Relaxed structures: Fe(110) on Sr-ended SrHfO3(101) (orthorhombic perovskite structure)

The metal film is strained to fit the substrate, and the learned potential PET-MAD placed it. DFT then relaxed the substrate's upper half and the film's two nearest planes, with the rest of the film rigid.

The interface (48 Fe, 12 Hf, 36 O and 12 Sr atoms), relaxed in r2SCAN+rVV10:
108
Lattice="0 8.1393 0 -8.1563 0 0 0 0 29.5862" pbc="T T F"
O -6.122 2.038 5.5
O -1.865 6.107 5.634
O -4.033 4.129 5.71
O -4.033 8.087 5.711
Hf -6.05 0.064 5.914
Hf -6.05 4.012 5.914
Hf -2.015 4.103 5.939
Hf -2.015 8.111 5.939
O -8.111 0.047 6.132
O -2.011 2.037 6.119
O -8.111 4.029 6.132
O -6.13 6.108 6.062
Sr -4.105 6.106 7.646
Sr -8.143 6.106 7.68
O -5.844 0.319 7.849
Sr -8.049 2.038 7.773
O -5.843 3.756 7.849
Sr -3.907 2.037 7.86
O -2.255 4.36 7.866
O -2.254 7.851 7.866
O -1.764 2.035 9.518
O -5.722 6.105 9.631
O -8.105 4.385 9.659
O -8.106 7.824 9.66
Hf -6.075 0.005 9.916
Hf -1.977 0.008 9.923
Hf -6.074 4.066 9.915
Hf -1.978 4.063 9.923
O -6.416 2.035 10.115
O -4.029 0.301 10.154
O -4.029 3.768 10.154
O -2.215 6.104 10.237
Sr -4.152 6.101 11.819
Sr -0.037 6.101 11.784
O -1.684 0.283 11.944
O -1.683 3.779 11.943
O -6.33 4.342 11.949
O -6.331 7.859 11.949
Sr -8.021 2.031 12.021
Sr -3.932 2.031 11.992
O -4.011 4.263 13.644
O -4.011 7.933 13.645
O -5.912 2.027 13.732
O -1.715 6.096 13.772
Hf -6.05 4.081 14.001
Hf -1.978 4.064 13.985
Hf -6.051 8.111 14.001
Hf -1.979 8.129 13.985
O -2.156 2.027 14.138
O -8.087 0.162 14.313
O -8.086 3.89 14.312
O -6.224 6.096 14.272
Sr -3.977 2.019 15.835
Sr -4.083 6.091 15.779
Sr -0.083 6.095 15.868
O -5.665 0.166 16.032
Sr -7.974 2.026 15.956
O -5.662 3.878 16.031
O -2.328 4.242 16.021
O -2.33 7.943 16.021
Fe -5.516 0.006 17.978
Fe -5.516 4.013 17.979
Fe -2.491 4.087 17.964
Fe -2.491 8.071 17.968
Fe -8.085 4.028 18.714
Fe -8.086 8.104 18.713
Fe -6.684 2 18.819
Fe -3.969 1.997 18.823
Fe -1.356 2.001 18.781
Fe -6.68 6.069 18.758
Fe -4.035 6.064 18.811
Fe -1.311 6.068 18.799
Fe -4.003 3.972 20.516
Fe -4.007 8.038 20.515
Fe -6.699 3.97 20.669
Fe -1.313 3.976 20.668
Fe -6.699 8.045 20.667
Fe -1.311 8.04 20.669
Fe -8.093 1.937 20.767
Fe -5.358 1.929 20.772
Fe -2.645 1.927 20.781
Fe -8.075 6.006 20.763
Fe -5.369 5.997 20.765
Fe -2.649 5.999 20.764
Fe -6.724 1.908 22.771
Fe -4.005 1.908 22.771
Fe -1.286 1.908 22.771
Fe -8.083 3.943 22.771
Fe -5.365 3.943 22.771
Fe -2.646 3.943 22.771
Fe -6.724 5.978 22.771
Fe -4.005 5.978 22.771
Fe -1.286 5.978 22.771
Fe -8.083 8.013 22.771
Fe -5.365 8.013 22.771
Fe -2.646 8.013 22.771
Fe -8.083 1.908 24.79
Fe -5.365 1.908 24.79
Fe -2.646 1.908 24.79
Fe -6.724 3.943 24.79
Fe -4.005 3.943 24.79
Fe -1.286 3.943 24.79
Fe -8.083 5.978 24.79
Fe -5.365 5.978 24.79
Fe -2.646 5.978 24.79
Fe -6.724 8.013 24.79
Fe -4.005 8.013 24.79
Fe -1.286 8.013 24.79

The substrate's slab alone (12 Hf, 36 O and 12 Sr atoms), relaxed in r2SCAN+rVV10:
60
Lattice="0 8.1393 0 -8.1563 0 0 0 0 29.5862" pbc="T T F"
O -6.122 2.038 5.5
O -1.865 6.107 5.634
O -4.033 4.129 5.71
O -4.033 8.087 5.711
Hf -6.05 0.064 5.914
Hf -6.05 4.012 5.914
Hf -2.015 4.103 5.939
Hf -2.015 8.111 5.939
O -8.111 0.047 6.132
O -2.011 2.037 6.119
O -8.111 4.029 6.132
O -6.13 6.108 6.062
Sr -4.105 6.106 7.646
Sr -8.143 6.106 7.68
O -5.844 0.319 7.849
Sr -8.049 2.038 7.773
O -5.843 3.756 7.849
Sr -3.907 2.037 7.86
O -2.255 4.36 7.866
O -2.254 7.851 7.866
O -1.764 2.035 9.518
O -5.722 6.105 9.631
O -8.105 4.385 9.659
O -8.106 7.824 9.66
Hf -6.075 0.005 9.916
Hf -1.977 0.008 9.923
Hf -6.074 4.066 9.915
Hf -1.978 4.063 9.923
O -6.416 2.035 10.115
O -4.029 0.301 10.154
O -4.029 3.768 10.154
O -2.215 6.104 10.237
Sr -4.144 6.105 11.825
Sr -0.018 6.105 11.783
O -1.747 0.316 11.933
O -1.747 3.755 11.933
O -6.29 4.372 11.94
O -6.291 7.838 11.94
Sr -3.909 2.035 11.977
Sr -8.016 2.035 12.051
O -5.757 2.035 13.694
O -1.584 6.105 13.735
O -4.02 4.447 13.787
O -4.02 7.763 13.787
Hf -1.986 0.013 14.013
Hf -6.056 4.091 14.027
Hf -1.986 4.058 14.013
Hf -6.056 8.119 14.027
O -8.094 0.373 14.178
O -2.408 2.035 14.175
O -8.094 3.698 14.178
O -6.368 6.105 14.372
Sr -4.003 6.105 15.809
Sr -0.236 6.105 15.838
Sr -4.096 2.036 15.936
O -5.875 0.348 16.026
Sr -7.787 2.035 15.951
O -5.875 3.724 16.026
O -2.112 4.402 16.007
O -2.112 7.808 16.007

The strained film alone (48 Fe atoms), relaxed in r2SCAN+rVV10:
48
Lattice="0 8.1393 0 -8.1563 0 0 0 0 29.5862" pbc="T T F"
Fe -6.279 1.12 18.125
Fe -3.56 1.12 18.125
Fe -0.841 1.12 18.125
Fe -7.638 3.155 18.125
Fe -4.919 3.155 18.125
Fe -2.2 3.155 18.125
Fe -6.279 5.19 18.125
Fe -3.56 5.19 18.125
Fe -0.841 5.19 18.125
Fe -7.638 7.225 18.125
Fe -4.919 7.225 18.125
Fe -2.2 7.225 18.125
Fe -7.638 1.123 20.191
Fe -4.919 1.123 20.191
Fe -2.2 1.123 20.191
Fe -6.279 3.158 20.191
Fe -3.56 3.158 20.191
Fe -0.841 3.158 20.191
Fe -7.638 5.192 20.191
Fe -4.919 5.192 20.191
Fe -2.2 5.192 20.191
Fe -6.279 7.227 20.191
Fe -3.56 7.227 20.191
Fe -0.841 7.227 20.191
Fe -6.279 1.115 22.266
Fe -3.56 1.115 22.266
Fe -0.841 1.115 22.266
Fe -7.638 3.15 22.266
Fe -4.919 3.15 22.266
Fe -2.2 3.15 22.266
Fe -6.279 5.184 22.266
Fe -3.56 5.184 22.266
Fe -0.841 5.184 22.266
Fe -7.638 7.219 22.266
Fe -4.919 7.219 22.266
Fe -2.2 7.219 22.266
Fe -7.638 1.115 24.284
Fe -4.919 1.115 24.284
Fe -2.2 1.115 24.284
Fe -6.279 3.15 24.284
Fe -3.56 3.15 24.284
Fe -0.841 3.15 24.284
Fe -7.638 5.184 24.284
Fe -4.919 5.184 24.284
Fe -2.2 5.184 24.284
Fe -6.279 7.219 24.284
Fe -3.56 7.219 24.284
Fe -0.841 7.219 24.284
